Relaxed structures from a DFT study of atomic I adsorbed on Rh(111)

They can include metastable forms and reference structures, such as a clean host or a free molecule. Learned potentials proposed many of the starting structures, and made any amorphous part.

A slab (IRh64), relaxed in rev-vdW-DF2 with the first 32 atoms held:
65
Lattice="10.7803 0 0 -5.3901 9.336 0 0 0 22.5" pbc="T T F"
Rh 0 1.556 6
Rh 2.695 1.556 6
Rh 5.39 1.556 6
Rh 8.085 1.556 6
Rh -1.347 3.89 6
Rh 1.347 3.89 6
Rh 4.043 3.89 6
Rh 6.738 3.89 6
Rh -2.695 6.224 6
Rh 0 6.224 6
Rh 2.695 6.224 6
Rh 5.39 6.224 6
Rh -4.043 8.558 6
Rh -1.348 8.558 6
Rh 1.348 8.558 6
Rh 4.043 8.558 6
Rh 1.347 0.778 8.2
Rh 4.043 0.778 8.2
Rh 6.738 0.778 8.2
Rh 9.433 0.778 8.2
Rh 0 3.112 8.2
Rh 2.695 3.112 8.2
Rh 5.39 3.112 8.2
Rh 8.085 3.112 8.2
Rh -1.347 5.446 8.2
Rh 1.347 5.446 8.2
Rh 4.043 5.446 8.2
Rh 6.738 5.446 8.2
Rh -2.695 7.78 8.2
Rh 0 7.78 8.2
Rh 2.695 7.78 8.2
Rh 5.39 7.78 8.2
Rh -0.004 0.013 10.381
Rh 2.689 0.006 10.365
Rh 5.386 0.002 10.364
Rh 8.081 0.006 10.366
Rh -1.348 2.34 10.377
Rh 1.337 2.341 10.374
Rh 4.034 2.336 10.366
Rh 6.735 2.334 10.364
Rh -2.689 4.665 10.378
Rh -0.005 4.665 10.376
Rh 2.683 4.666 10.381
Rh 5.386 4.67 10.361
Rh -1.349 7.004 10.364
Rh 1.34 7.002 10.366
Rh 4.037 7.005 10.36
Rh 6.734 7.004 10.36
Rh 2.719 1.544 12.534
Rh 8.049 1.545 12.534
Rh 5.384 1.562 12.53
Rh 4.051 3.898 12.528
Rh 6.715 3.898 12.529
Rh -2.711 6.242 12.529
Rh 2.698 6.239 12.527
Rh 5.383 6.23 12.528
Rh -0.007 6.264 12.534
Rh -4.044 8.549 12.528
Rh -1.354 8.563 12.53
Rh 1.341 8.564 12.53
Rh 4.033 8.551 12.527
Rh -0.004 1.504 12.57
Rh -1.408 3.925 12.572
Rh 1.389 3.919 12.568
I -0.016 3.121 14.686

A slab (IRh64), relaxed in rev-vdW-DF2 with the first 32 atoms held:
65
Lattice="10.7803 0 0 -5.3901 9.336 0 0 0 22.5" pbc="T T F"
Rh 0 1.556 6
Rh 2.695 1.556 6
Rh 5.39 1.556 6
Rh 8.085 1.556 6
Rh -1.347 3.89 6
Rh 1.347 3.89 6
Rh 4.043 3.89 6
Rh 6.738 3.89 6
Rh -2.695 6.224 6
Rh 0 6.224 6
Rh 2.695 6.224 6
Rh 5.39 6.224 6
Rh -4.043 8.558 6
Rh -1.348 8.558 6
Rh 1.348 8.558 6
Rh 4.043 8.558 6
Rh 1.347 0.778 8.2
Rh 4.043 0.778 8.2
Rh 6.738 0.778 8.2
Rh 9.433 0.778 8.2
Rh 0 3.112 8.2
Rh 2.695 3.112 8.2
Rh 5.39 3.112 8.2
Rh 8.085 3.112 8.2
Rh -1.347 5.446 8.2
Rh 1.347 5.446 8.2
Rh 4.043 5.446 8.2
Rh 6.738 5.446 8.2
Rh -2.695 7.78 8.2
Rh 0 7.78 8.2
Rh 2.695 7.78 8.2
Rh 5.39 7.78 8.2
Rh -0.005 0.01 10.361
Rh 2.69 0.004 10.365
Rh 5.385 0.002 10.363
Rh 8.078 0.004 10.362
Rh -1.352 2.347 10.377
Rh 1.343 2.346 10.374
Rh 4.037 2.337 10.362
Rh 6.733 2.337 10.363
Rh -2.691 4.665 10.375
Rh -0.005 4.672 10.373
Rh 2.683 4.666 10.373
Rh 5.385 4.67 10.365
Rh -4.039 7 10.359
Rh -1.343 7 10.376
Rh 1.335 7 10.377
Rh 4.031 7.001 10.361
Rh -0.004 1.529 12.523
Rh 2.698 1.551 12.531
Rh 5.384 1.561 12.529
Rh 8.069 1.552 12.529
Rh 4.049 3.892 12.531
Rh 6.717 3.892 12.53
Rh -2.733 6.248 12.525
Rh 2.717 6.243 12.522
Rh 5.383 6.231 12.526
Rh -4.052 8.564 12.526
Rh -1.358 8.578 12.53
Rh 1.344 8.576 12.529
Rh 4.038 8.563 12.524
Rh -1.392 3.877 12.582
Rh 1.378 3.872 12.585
Rh -0.011 6.268 12.582
I 0 4.669 14.71

A slab (IRh64), relaxed in rev-vdW-DF2 with the first 32 atoms held:
65
Lattice="10.7803 0 0 -5.3901 9.336 0 0 0 22.5" pbc="T T F"
Rh 0 1.556 6
Rh 2.695 1.556 6
Rh 5.39 1.556 6
Rh 8.085 1.556 6
Rh -1.347 3.89 6
Rh 1.347 3.89 6
Rh 4.043 3.89 6
Rh 6.738 3.89 6
Rh -2.695 6.224 6
Rh 0 6.224 6
Rh 2.695 6.224 6
Rh 5.39 6.224 6
Rh -4.043 8.558 6
Rh -1.348 8.558 6
Rh 1.348 8.558 6
Rh 4.043 8.558 6
Rh 1.347 0.778 8.2
Rh 4.043 0.778 8.2
Rh 6.738 0.778 8.2
Rh 9.433 0.778 8.2
Rh 0 3.112 8.2
Rh 2.695 3.112 8.2
Rh 5.39 3.112 8.2
Rh 8.085 3.112 8.2
Rh -1.347 5.446 8.2
Rh 1.347 5.446 8.2
Rh 4.043 5.446 8.2
Rh 6.738 5.446 8.2
Rh -2.695 7.78 8.2
Rh 0 7.78 8.2
Rh 2.695 7.78 8.2
Rh 5.39 7.78 8.2
Rh 5.386 0.002 10.361
Rh -1.349 2.336 10.364
Rh 1.34 2.334 10.366
Rh 4.037 2.337 10.36
Rh 6.734 2.336 10.361
Rh -0.005 4.67 10.364
Rh 2.691 4.675 10.366
Rh 5.386 4.68 10.38
Rh 8.079 4.675 10.366
Rh -1.357 7.004 10.366
Rh 1.345 7.002 10.364
Rh 4.042 7.008 10.376
Rh 6.727 7.008 10.374
Rh -2.708 9.333 10.381
Rh 2.701 9.332 10.378
Rh 5.385 9.333 10.376
Rh -0.008 1.594 12.534
Rh 2.697 1.569 12.527
Rh 5.382 1.56 12.528
Rh 8.068 1.573 12.528
Rh -1.355 3.893 12.53
Rh 1.34 3.894 12.53
Rh 4.032 3.881 12.527
Rh 6.735 3.88 12.528
Rh -2.672 6.21 12.534
Rh -0.007 6.229 12.53
Rh 2.657 6.212 12.534
Rh -1.34 8.565 12.528
Rh 1.324 8.564 12.529
Rh 5.386 6.172 12.569
Rh -4.001 8.587 12.569
Rh 3.982 8.594 12.572
I 5.374 7.789 14.686
